Relaxed surfaces of FrRu2P2 (Amm2)

Miller indices refer to the conventional cell with roughly a = 4.0 Å, b = 4.0 Å, c = 15.2 Å. A slab's termination, or an adsorbate's site, needn't be the most stable one. Unless it was free, the lattice is the bulk crystal's, which may come from another functional.

A (001) slab (4 Fr, 8 P and 8 Ru atoms), relaxed in r2SCAN with the first 6 atoms held:
20
Lattice="5.7248 0 0 0.0073 5.7248 0 0 0 31.9236" pbc="T T F"
P 0 0 13.568
P 2.866 2.862 13.568
Fr 2.862 0 15.962
Fr 0.004 2.862 15.962
P 1.433 1.431 18.995
P 4.299 4.294 18.995
Fr 0 0 9.189
P 2.862 0 11.367
P 0.004 2.862 11.367
Ru 1.434 1.432 12.464
Ru 4.294 1.432 12.463
Ru 1.438 4.292 12.463
Ru 4.298 4.292 12.464
Ru 0.001 0.001 20.069
Ru 2.862 0.001 20.08
Ru 0.004 2.862 20.08
Ru 2.865 2.862 20.069
P 4.295 1.431 21.169
P 1.437 4.294 21.169
Fr 4.299 4.294 23.338

A (100) slab (8 Fr, 16 P and 16 Ru atoms), relaxed in r2SCAN with the first 16 atoms held:
40
Lattice="4.0454 0 0 0 15.2236 0 0 0 32.9025" pbc="T T F"
Ru 0 0.002 14.426
Fr 2.023 3.493 14.426
P 0 6.526 14.426
Ru 2.023 7.614 14.426
Fr 0 11.105 14.426
P 2.023 14.138 14.426
P 0 1.1 16.451
Ru 0 7.604 16.451
P 2.023 8.711 16.451
Ru 2.023 15.216 16.451
Ru 0 0.002 18.477
Fr 2.023 3.493 18.477
P 0 6.526 18.477
Ru 2.023 7.614 18.477
Fr 0 11.105 18.477
P 2.023 14.138 18.477
P 2.023 7.782 8.326
Ru 0 6.809 8.554
Fr 2.023 3.074 9.617
Fr 0 10.653 9.751
Ru 2.023 7.147 10.489
P 2.023 13.946 10.478
Ru 0 14.943 10.471
P 0 6.054 10.666
P 0 1.016 12.331
P 2.023 8.597 12.309
Ru 0 7.519 12.418
Ru 2.023 15.144 12.402
Ru 0 7.532 20.5
Ru 2.023 15.131 20.484
P 0 0.986 20.593
P 2.023 8.628 20.572
P 2.023 13.665 22.237
P 0 6.334 22.425
Ru 2.023 7.331 22.432
Ru 0 14.759 22.413
Fr 2.023 3.041 23.152
Fr 0 10.686 23.286
Ru 2.023 14.421 24.349
P 0 0.17 24.576

A (113) slab (6 Fr, 12 P and 12 Ru atoms), relaxed in r2SCAN with the first 10 atoms held:
30
Lattice="5.7248 0 0 1.4367 8.7393 0 0 0 30.5853" pbc="T T F"
P 1.429 6.884 13.336
Ru 2.859 5.217 14.039
Ru 5.721 5.225 14.043
Fr 2.855 0.23 14.512
P 1.426 3.575 14.756
P 4.288 5.478 15.829
Ru 2.855 3.819 16.537
Ru 5.717 3.81 16.532
Fr 1.426 7.563 17.005
P 4.284 2.169 17.249
P 5.75 0.582 8.335
Fr 4.191 4.188 8.426
Ru 2.956 7.902 9.093
Ru 5.677 7.914 9.096
P 1.44 6.307 9.773
P 4.317 8.31 10.907
Ru 2.87 6.609 11.558
Ru 5.727 6.595 11.553
Fr 5.873 1.773 11.757
P 4.284 4.961 12.264
P 1.424 4.069 18.327
Ru 2.863 2.411 19.018
Ru 5.735 2.399 19.011
P 1.459 0.684 19.598
Fr 4.262 6.083 19.57
P 4.311 2.618 20.827
Ru 2.821 0.977 21.42
Ru 5.813 0.97 21.401
P 5.759 8.22 22.023
Fr 1.42 4.404 22.475

A (012) slab (6 Fr, 12 P and 12 Ru atoms), relaxed in r2SCAN with the first 10 atoms held:
30
Lattice="4.0506 0 0 0 17.2401 0 0 0 26.6561" pbc="T T F"
P 2.025 13.376 11.922
Fr 2.025 17.003 12.285
Ru 2.025 3.796 12.432
Ru 0 12.424 12.428
P 0 2.826 12.948
P 2.025 5.705 13.708
Fr 2.025 9.332 14.071
Ru 0 4.753 14.214
Ru 2.025 13.365 14.219
P 0 12.396 14.734
P 2.025 11.228 8.439
Fr 0 14.302 8.84
Ru 2.025 1.796 8.959
Ru 0 10.422 9.004
P 0 0.905 9.366
P 2.025 3.713 10.131
Fr 0 6.765 10.434
Ru 0 2.774 10.667
Ru 2.025 11.412 10.699
P 0 10.469 11.248
P 2.025 15.305 15.415
Ru 0 14.366 15.947
Ru 2.025 5.777 15.977
Fr 2.025 1.792 16.248
P 0 4.848 16.515
P 2.025 7.648 17.279
Ru 0 6.771 17.669
Ru 2.025 15.347 17.652
Fr 2.025 11.481 17.842
P 0 14.53 18.209

A (111) slab (6 Fr, 12 P and 12 Ru atoms), relaxed in r2SCAN with the first 13 atoms held:
30
Lattice="5.7248 0 0 -1.4294 7.7452 0 0 0 33.1749" pbc="T T F"
P 1.426 5.621 13.572
P 5.717 0.023 13.976
Fr 2.855 2.375 14.419
Ru -0.007 6.415 15.178
Ru 2.855 6.425 15.18
P 4.284 5.092 16.386
P 1.422 7.239 16.789
Fr -0.011 1.846 17.232
Ru -0.011 5.896 17.993
Ru 2.851 5.886 17.991
P 1.418 4.563 19.199
P 4.281 6.71 19.602
Fr 2.848 1.318 20.045
Fr 2.882 3.39 8.26
P 0.014 0.849 8.496
Ru 0.081 7.42 9.622
Ru 2.802 7.432 9.621
P 4.292 6.122 10.758
P 2.867 0.629 11.209
Fr 0.038 2.908 11.522
Ru 2.857 6.939 12.374
Ru 0.002 6.953 12.376
Ru -0.007 5.369 20.785
Ru 2.865 5.361 20.785
P 4.316 3.958 21.936
P 1.433 6.185 22.397
Ru -0.046 4.864 23.529
Ru 2.948 4.869 23.516
Fr 4.542 1.047 24.487
P 1.465 3.629 24.54

A (122) slab (6 Fr, 12 P and 12 Ru atoms), relaxed in r2SCAN with the first 12 atoms held:
30
Lattice="7.876 0 0 1.039 8.9954 0 0 0 26.8885" pbc="T T F"
P 7.9 1.826 11.496
P 6.308 8.392 11.871
Ru 6.839 3.772 12.123
Fr 2.857 7.88 12.93
Ru 6.31 1.1 13.001
P 7.9 5.474 13.257
P 5.269 3.044 13.632
Ru 6.839 7.421 13.883
Fr 1.818 2.533 14.691
Ru 6.31 4.748 14.761
P 6.861 0.127 15.017
P 5.269 6.692 15.392
Fr 4.645 7.59 8.439
P 6.227 1.3 8.56
Ru 7.818 5.288 8.848
Ru 7.32 2.894 9.566
P 0.978 7.067 9.752
P 6.111 4.795 10.208
Ru 6.858 0.08 10.321
Fr 3.221 2.88 10.266
Ru 7.318 6.442 11.276
Ru 5.837 2.092 15.609
Ru 6.287 8.448 16.56
P 6.937 3.783 16.743
Fr 1.973 6.155 16.871
P 4.396 1.414 17.235
Ru 5.894 5.732 17.326
Ru 4.959 3.442 17.857
P 6.802 7.381 18.458
Fr 7.757 1.338 19.145

A (100) slab (4 Fr, 8 P and 8 Ru atoms), relaxed in r2SCAN with the first 10 atoms held:
20
Lattice="4.0454 0 0 2.0227 7.6118 0 0 0 30.8772" pbc="T T F"
P 4.045 1.1 12.401
Ru 4.045 7.604 12.401
Ru 4.045 0.002 14.426
Fr 2.023 3.493 14.426
P 4.045 6.526 14.426
P 4.045 1.1 16.451
Ru 4.045 7.604 16.451
Ru 4.045 0.002 18.477
Fr 2.023 3.493 18.477
P 4.045 6.526 18.477
P 4.045 0.39 8.294
Ru 4.045 7.03 8.497
Fr 2.023 3.252 9.568
Ru 2.023 7.367 10.459
P 4.045 6.272 10.588
P 4.045 1.067 20.537
Ru 4.045 7.564 20.497
Ru 2.023 7.441 22.441
P 4.045 6.443 22.469
Fr 2.023 3.222 22.919

A (011) slab (4 Fr, 8 P and 8 Ru atoms), relaxed in r2SCAN with the first 8 atoms held:
20
Lattice="4.0506 0 0 0 7.876 0 0 0 30.9453" pbc="T T F"
Ru 0 1.566 12.536
Fr 2.025 6.058 13.436
Ru 2.025 2.076 14.494
P 0 1.015 14.776
P 2.025 3.646 16.17
Ru 0 2.605 16.446
Fr 2.025 7.097 17.345
Ru 2.025 3.115 18.404
P 2.025 1.375 8.39
Ru 0 0.465 8.738
Fr 2.025 4.959 9.119
Ru 2.025 0.982 10.622
P 0 7.801 10.92
P 2.025 2.605 12.248
P 0 2.066 18.702
P 2.025 4.757 19.995
Ru 0 3.727 20.307
Fr 2.025 0.413 21.666
Ru 2.025 4.322 22.187
P 0 3.4 22.548

A (102) slab (4 Fr, 8 P and 8 Ru atoms), relaxed in r2SCAN with the first 8 atoms held:
20
Lattice="4.0454 0 0 2.0227 8.6225 0 0 0 30.2419" pbc="T T F"
Ru 2.023 3.867 12.437
Fr 4.045 6.949 14.077
Ru 4.045 2.907 14.22
P 2.023 3.884 14.74
P 4.045 1.004 15.502
Ru 2.023 1.964 16.012
Fr 4.045 5.046 17.653
Ru 4.045 1.004 17.796
P 4.045 4.727 8.398
Ru 2.023 5.604 8.88
Fr 2.023 1.449 9.221
Ru 4.045 4.77 10.653
P 2.023 5.751 11.118
P 4.045 2.879 11.943
P 2.023 1.977 18.335
P 2.023 7.685 18.963
Ru 4.045 8.613 19.536
Ru 2.023 7.527 21.19
Fr 4.045 2.808 21.426
P 4.045 8.332 21.793
